Relaxed structures: amorphous Al57Hf43 oxynitride with 20% N

A learned potential made each cell by melting and quenching, and DFT then relaxed it at 0 K.

A cell of the glass, with its volume free (Al22Hf16N12O47), relaxed in r2SCAN+rVV10:
97
Lattice="10.3413 0 0 0 10.3413 0 0 0 10.3413" pbc="T T T"
O 6.987 4.201 0.229
Hf 8.745 5.694 0.398
O 4.411 6.787 0.447
O 3.144 1.172 0.579
O 6.313 1.457 0.598
O 1.736 7.756 0.573
Al 5.645 8.071 0.572
O 4.247 9.269 0.828
O 4.526 3.88 1.032
Al 7.207 0.049 1.28
O 0.25 1.07 1.413
Hf 7.949 2.739 1.466
O 7.063 6.348 1.53
O 1.875 3.315 1.646
O 9.371 4.088 1.64
Al 5.912 4.891 1.612
Al 0.081 8.005 1.562
Al 3.043 7.218 1.688
O 6.478 8.895 1.842
Al 1.96 1.546 1.852
Al 0.727 4.735 1.926
O 2.306 5.679 2.073
Al 3.373 4.307 2.305
O 10.075 6.421 2.311
O 0.869 9.247 2.489
N 8.098 0.99 2.628
O 8.933 8.733 2.567
Al 4.084 9.767 2.579
Al 9.741 0.029 2.806
O 6.782 3.776 2.785
O 4.786 5.637 2.818
Hf 7.552 7.457 3.181
O 5.345 0.47 3.29
N 2.729 0.622 3.316
N 3.408 8.17 3.269
O 3.597 3.349 3.724
O 0.624 4.575 3.751
Al 6.916 0.822 4.01
Al 10.125 6.13 4.127
Hf 1.721 9.294 4.33
O 10.284 0.155 4.517
Hf 4.089 1.708 4.455
N 8.309 5.952 4.535
Hf 4.557 6.774 4.478
N 6.168 7.878 4.576
Hf 7.108 4.112 4.805
O 0.88 7.386 4.838
O 6.181 2.104 5.073
O 8.986 2.856 5.109
O 7.68 10.202 5.287
Hf 0.526 3.708 5.505
O 5.29 4.923 5.475
O 4.987 9.892 6.048
O 2.435 4.614 6.123
Al 6.665 8.896 6.063
Hf 9.266 1.015 6.152
O 3.529 7.327 6.191
O 3.89 2.272 6.418
N 10.242 5.354 6.422
N 2.108 9.806 6.428
O 0.8 1.961 6.491
Al 8.518 5.949 6.558
O 7.507 4.476 6.723
Hf 1.6 6.457 6.655
Al 3.686 9.019 6.916
O 7.543 7.471 6.97
Hf 5.809 1.172 7.198
Hf 4.156 4.356 7.203
O 7.789 1.882 7.368
Al 0.874 9.405 7.735
O 6.762 9.789 7.704
Hf 2.43 1.64 7.821
N 9.564 10.164 7.935
O 0.68 7.706 8.016
O 5.199 5.954 8.246
O 5.693 3.066 8.277
Al 6.828 6.668 8.41
N 4.27 0.742 8.584
Hf 7.62 3.589 8.563
N 2.339 5.83 8.638
O 3.696 8.471 8.647
N 3.222 3.314 8.79
N 8.29 5.606 8.759
Al 8.045 9.312 8.801
O 0.853 2.576 9.038
Al 3.833 6.75 9.091
O 1.638 10.322 9.129
Al 1.704 4.154 9.378
O 6.78 8.021 9.549
Al 0.934 6.857 9.587
Hf 10.091 1.02 9.739
Al 3.368 9.969 9.776
O 8.734 2.482 9.879
Hf 4.616 2.32 10.049
O 0.526 5.182 10.33
O 9.649 7.526 10.336
O 8.407 10.136 10.333

A cell of the glass, with its volume free (Al22Hf16N12O47), relaxed in r2SCAN+rVV10:
97
Lattice="10.3355 0 0 0 10.3355 0 0 0 10.3355" pbc="T T T"
Al 9.355 2.327 0.124
O 0.67 2.821 0.357
O 9.446 0.611 0.635
O 4.03 5.679 0.631
O 4.733 8.363 0.746
Al 4.971 10.138 0.773
Hf 7.398 4.763 0.892
O 6.829 10.151 0.903
O 3.135 0.314 1.083
O 1.638 4.862 1.192
Hf 1.166 6.774 1.221
O 8.123 2.855 1.345
Al 2.245 9.224 1.427
O 6.195 6.425 1.558
O 5.66 3.598 1.702
Al 4.019 4.298 1.869
Al 1.265 3.208 2.002
Al 4.537 7.076 2.039
O 0.613 9.118 2.078
Al 9.966 0.289 2.315
O 2.802 7.706 2.351
O 5.376 0.477 2.607
Hf 6.706 2.064 2.566
O 8.344 8.325 2.594
O 2.935 3.091 2.682
Al 7.113 9.647 2.671
O 0.764 1.582 2.757
O 8.305 0.731 2.93
N 7.996 5.246 3.044
Al 7.235 6.938 2.959
O 4.193 5.614 3.102
N 0.431 6.632 3.084
O 5.754 8.134 3.263
O 0.23 3.791 3.417
Al 9.719 5.301 3.618
Al 9.865 8.21 3.726
Al 2.109 6.992 4.137
O 10.243 10.043 4.23
O 3.167 0.425 4.271
Al 3.043 2.201 4.255
Al 0.273 2.256 4.359
O 6.605 2.761 4.399
O 6.859 10.057 4.499
Hf 4.906 9.675 4.617
Al 4.439 5.201 4.76
O 3.334 8.291 4.79
O 4.204 3.417 4.92
O 0.886 7.951 5.041
N 8.511 8.015 5.214
Hf 8.099 3.72 5.325
O 9.536 5.255 5.437
Hf 1.726 9.699 5.404
N 2.787 5.788 5.466
Hf 8.545 10.225 5.495
N 9.232 2.034 5.582
N 1.693 2.204 5.58
N 5.686 6.015 5.803
Al 6.872 7.524 6.114
O 5.083 1.058 6.159
Al 5.382 2.801 6.156
Al 9.37 6.807 6.334
N 5.409 8.696 6.435
Hf 2.355 4.157 6.676
Hf 3.861 7.266 6.696
O 0.185 10.036 6.796
N 6.938 3.595 6.936
O 2.531 8.803 7.173
Hf 0.262 1.712 7.307
O 7.735 10.254 7.3
O 4.178 3.498 7.398
Al 6.427 5.376 7.506
N 7.835 6.611 7.504
O 0.54 3.648 7.652
O 0.116 7.228 7.663
Hf 5.714 10.327 7.773
O 4.872 6.515 8.323
N 2.386 5.235 8.426
Hf 0.977 8.945 8.505
O 1.626 0.736 8.744
O 9.197 1.649 8.744
Al 7.344 3.155 8.698
O 6.697 1.532 9.031
Al 9.007 7.059 8.952
O 6.544 8.892 9.078
Hf 4.124 4.503 9.272
N 6.256 4.621 9.334
O 9.401 8.801 9.281
O 4.445 0.294 9.369
Hf 0.769 4.519 9.477
O 8.816 3.942 9.622
Hf 8.086 10.29 9.561
Al 2.973 1.209 9.838
Hf 5.986 7.18 9.901
O 10.302 6.256 10.038
O 3.369 2.899 10.172
O 1.848 8.359 10.239
O 7.898 6.628 10.281

A cell of the glass, with its volume free (Al22Hf17N12O49), relaxed in r2SCAN+rVV10:
100
Lattice="10.5284 0 0 0 10.5284 0 0 0 10.5284" pbc="T T T"
Hf 5.444 10.14 0.162
Hf 8.48 0.574 0.274
O 1.263 7.453 0.336
N 4.763 5.637 0.396
O 9.072 8.774 0.602
Al 2.319 1.584 0.669
Al 2.488 9.182 0.877
N 8.148 2.628 0.975
O 1.794 4.7 0.96
Hf 10.023 3.182 1.091
Al 4.592 7.292 1.084
O 6.106 8.185 1.093
N 3.472 0.222 1.334
Al 6.386 2.121 1.408
Hf 3.696 4.252 1.385
O 10.122 0.806 1.531
N 6.791 0.236 1.677
Hf 7.836 8.129 2.129
O 1.352 9.138 2.235
O 1.967 2.257 2.321
N 4.986 2.721 2.494
O 3.711 7.722 2.543
O 8.699 6.506 2.714
N 9.956 3.759 3.144
Hf 3.641 1.102 3.174
Hf 10.474 10.238 3.243
O 8.595 9.675 3.342
O 3.732 4.793 3.401
Al 1.846 7.902 3.441
O 1.209 6.23 3.546
Al 6.807 10.378 3.484
Al 0.836 2.686 3.618
O 6.523 8.487 3.75
Al 4.594 8.409 4.03
O 4.956 10.275 4.009
Al 4.89 3.594 4.149
Hf 9.755 5.636 4.143
O 10.279 1.416 4.267
O 6.899 1.454 4.329
Al 2.329 5.163 4.397
O 0.506 8.657 4.517
O 2.101 0.658 4.579
Hf 8.585 2.479 4.659
O 2.946 8.541 4.657
O 1.768 3.546 4.774
O 4.161 2.196 5.064
O 5.736 4.417 5.435
O 8.477 4.359 5.391
O 8.737 7.119 5.373
O 5.121 7.353 5.367
O 3.085 5.68 5.83
Hf 7 7.943 5.903
Hf 5.367 0.794 6.017
O 0.402 5.838 6.04
Hf 1.749 9.546 5.964
O 6.909 9.989 6.141
Al 4.865 5.789 6.19
O 8.648 1.627 6.369
Hf 2.186 2.183 6.36
O 10.124 9.595 6.615
O 3.905 10.094 6.619
Al 7.549 4.77 6.879
O 6.571 6.226 6.98
Hf 10.07 7.6 6.955
O 0.542 3.02 7.086
O 1.544 0.517 7.427
Al 0.176 4.658 7.368
Al 2.46 6.168 7.438
N 1.94 7.983 7.407
Hf 8.507 0.031 7.515
O 5.911 1.765 7.636
O 8.143 8.358 7.603
O 9.124 5.343 7.765
N 3.292 2.775 7.856
O 4.156 5.799 7.899
Hf 3.637 8.936 8.361
O 5.359 8.032 8.501
N 7.005 4.277 8.676
N 1.452 5.144 8.656
O 8.419 1.561 8.944
Al 0.812 0.63 9.029
Al 4.444 1.909 8.974
Al 6.946 2.49 8.975
O 9.931 7.554 9.006
Al 2.078 3.396 9.103
Hf 5.701 6.024 9.112
O 4.092 0.173 9.161
O 9.844 10.19 9.225
Al 8.479 5.207 9.437
Al 8.194 8.229 9.415
O 7.252 9.787 9.553
O 7.563 6.658 9.882
N 0.944 2.158 10.045
O 1.583 9.824 9.992
Al 0.165 8.662 10.144
N 5.835 1.736 10.226
O 3.406 2.83 10.423
Al 0.965 5.792 10.366
O 9.839 4.936 10.518
O 3.818 8.449 10.486
